Relaxed structures from a DFT study of the aqueous cleavage of the P-O bond of PO(OH)2-OSi(OH)3 (a cluster model of phosphosilicate glass) by water; 3 further explicit waters

They can include metastable forms and fragments. Learned potentials proposed many of the starting structures.

The reactants' complex (13 H, 11 O, 1 P and 1 Si atoms, singlet), relaxed in B3LYP-D4 in a continuum of water:
26
pbc="F F F"
O 1.219 -0.392 0.594
P -0.102 -0.977 0.978
O -0.23 -2.513 0.758
O -0.479 -0.817 2.479
O -1.266 -0.308 0.146
Si -1.538 0.847 -1.024
O -1.082 2.296 -0.464
O -0.823 0.372 -2.401
O -3.141 0.977 -1.27
O 1.581 -0.829 -2.093
O 1.132 2.304 1.09
O -0.217 1.577 3.363
O 0.441 -3.275 -1.594
H 0.015 -2.844 -0.187
H -0.377 0.132 2.865
H -0.253 2.384 0.073
H 0.082 -0.034 -2.375
H -3.598 0.294 -1.783
H 1.709 -0.618 -1.138
H 2.394 -0.573 -2.554
H 1.423 1.382 0.893
H 1.895 2.882 0.936
H 0.329 1.993 2.652
H 0.327 1.617 4.165
H 0.893 -2.468 -1.942
H -0.331 -3.407 -2.166

The products' complex (13 H, 11 O, 1 P and 1 Si atoms, singlet), relaxed in B3LYP-D4 in a continuum of water:
26
pbc="F F F"
O -0.374 0.694 -1.637
P 0.531 -0.28 -2.376
O -0.019 -1.759 -2.16
O 1.992 -0.169 -2.072
O 2.834 0.408 0.37
Si 1.626 0.647 1.429
O 0.415 1.535 0.785
O 0.939 -0.77 1.931
O 2.205 1.366 2.775
O -2.387 -0.126 -0.33
O -2.188 1.463 1.665
O -0.871 -2.122 0.369
O 0.383 -0.094 -3.956
H -0.296 -1.969 -1.225
H 2.572 0.178 -0.568
H 0.14 1.308 -0.146
H 1.504 -1.411 2.391
H 2.759 2.156 2.688
H -1.638 0.24 -0.945
H -1.976 -0.979 0.02
H -2.636 2.318 1.566
H -1.23 1.642 1.505
H -1.112 -2.986 0.736
H -0.223 -1.71 0.993
H -2.417 0.521 0.472
H -0.535 -0.102 -4.279

An intermediate (13 H, 11 O, 1 P and 1 Si atoms, singlet), relaxed in B3LYP-D4 in a continuum of water:
26
pbc="F F F"
O -1.481 -2.239 0.973
P -0.72 -1.267 1.791
O 0.731 -1.484 2.036
O -1.384 -0.072 2.359
O -1.893 1.403 -1.458
Si -0.842 2.153 -0.47
O 0.544 1.263 -0.462
O -1.354 2.369 1.066
O -0.661 3.635 -1.135
O -1.735 -1.356 -1.644
O 2.11 0.935 1.618
O 2.016 -2.515 -0.195
O 0.821 -0.929 -1.788
H 1.726 0.093 1.943
H 1.67 -2.231 0.683
H 1.141 1.231 0.348
H -1.397 1.566 1.632
H -0.211 4.323 -0.624
H -1.835 -1.785 -0.764
H -2.263 -1.872 -2.273
H 1.987 1.567 2.343
H -1.9 0.419 -1.517
H 2.973 -2.356 -0.165
H 0.777 -0.037 -1.294
H 1.328 -1.589 -1.168
H -0.148 -1.224 -1.835

An intermediate (13 H, 11 O, 1 P and 1 Si atoms, singlet), relaxed in B3LYP-D4 in a continuum of water:
26
pbc="F F F"
O -1.214 -0.148 0.638
P -1.151 -0.253 -0.887
O -2.391 0.226 -1.808
O 0.177 -0.795 -1.645
O -0.477 1.412 -1.101
Si 0.122 2.482 -0.053
O 1.728 2.133 0.135
O 0.088 4.022 -0.607
O -0.693 2.41 1.371
O 2.647 -0.356 0.934
O -0.112 -3.558 0.455
O -1.771 -1.842 -0.906
O 0.521 -1.482 1.852
H -2.293 1.164 -2.042
H 0.769 -0.056 -1.865
H 2.281 2.767 0.618
H -0.768 4.476 -0.655
H -1.061 1.5 1.456
H 2.989 -0.821 0.154
H 2.339 0.521 0.602
H -0.633 -4.224 0.929
H 0.379 -2.384 1.396
H -1.885 -2.18 -1.808
H -0.768 -3.032 -0.072
H -0.224 -0.893 1.407
H 1.402 -1.089 1.504

An intermediate (13 H, 11 O, 1 P and 1 Si atoms, singlet), relaxed in B3LYP-D4 in a continuum of water:
26
pbc="F F F"
O -0.855 2.801 0.327
P 0.453 1.948 -0.088
O 1.652 1.711 0.967
O 1.219 3.364 -0.576
O -0.279 0.53 0.502
Si -0.023 -0.534 1.703
O 0.07 0.146 3.191
O 1.295 -1.457 1.478
O -1.418 -1.415 1.696
O -0.428 -1.039 -2.17
O 0.514 1.361 -1.565
O 1.778 -2.22 -1.042
O -2.593 -1.834 -0.773
H 2.324 2.413 0.926
H -2.265 -1.689 0.144
H 0.861 0.666 3.399
H 1.508 -1.756 0.55
H -1.483 -2.185 2.281
H 0.757 3.805 -1.305
H -0.59 -1.139 -3.12
H -3.347 -1.233 -0.869
H 0.107 0.455 -1.702
H 2.554 -1.761 -1.398
H 1.008 -1.835 -1.527
H -1.264 -1.329 -1.711
H -1.555 2.227 0.681
